Relaxed structures: F-43m GaAs(110) on P-4m2 Si3Ge(112) [diamond structure (110)]

2 cells of GaAs(110) on 1 of Si3Ge(112), with [001] along [1-10]; the film is strained by −2.9% and −3.2% in the plane and +1.9% along its normal. The learned potential PET-MAD placed the film on the substrate, for up to three pairs of terminations. DFT then relaxed up to 6 Å on each side of the interface, with the rest of the substrate held and the rest of the film rigid, and the same atoms of each slab alone.

The strained slab of F-43m GaAs(110) alone (24 As and 24 Ga atoms), relaxed in r2SCAN+rVV10:
48
Lattice="5.4703 0 0 0 7.7543 0 0 0 36" pbc="T T F"
As 3.151 1.889 6.515
As 3.151 5.766 6.515
Ga 1.949 3.828 7.22
Ga 1.949 7.705 7.22
Ga 4.247 1.89 8.729
Ga 4.246 5.768 8.729
As 0.205 3.829 8.865
As 0.205 7.706 8.865
As 2.97 1.89 10.84
As 2.97 5.768 10.84
Ga 1.55 3.829 10.897
Ga 1.55 7.706 10.897
Ga 4.271 1.889 12.907
As 0.207 3.828 12.907
Ga 4.271 5.766 12.907
As 0.207 7.705 12.907
As 2.942 1.89 14.944
Ga 1.535 3.827 14.944
As 2.942 5.767 14.944
Ga 1.535 7.704 14.944
Ga 4.271 1.889 16.98
As 0.207 3.828 16.98
Ga 4.271 5.766 16.98
As 0.207 7.705 16.98
As 2.942 1.89 19.016
Ga 1.535 3.827 19.016
As 2.942 5.767 19.016
Ga 1.535 7.704 19.016
Ga 4.271 1.889 21.052
As 0.207 3.828 21.052
Ga 4.271 5.766 21.052
As 0.207 7.705 21.052
As 2.942 1.89 23.089
Ga 1.535 3.827 23.089
As 2.942 5.767 23.089
Ga 1.535 7.704 23.089
Ga 4.286 1.888 25.099
As 0.233 3.827 25.145
Ga 4.286 5.765 25.099
As 0.233 7.704 25.145
As 2.941 1.885 27.126
As 2.941 5.762 27.126
Ga 1.518 3.823 27.257
Ga 1.518 7.701 27.257
Ga 4.689 1.882 28.772
Ga 4.689 5.759 28.772
As 0.421 3.82 29.47
As 0.421 7.697 29.47
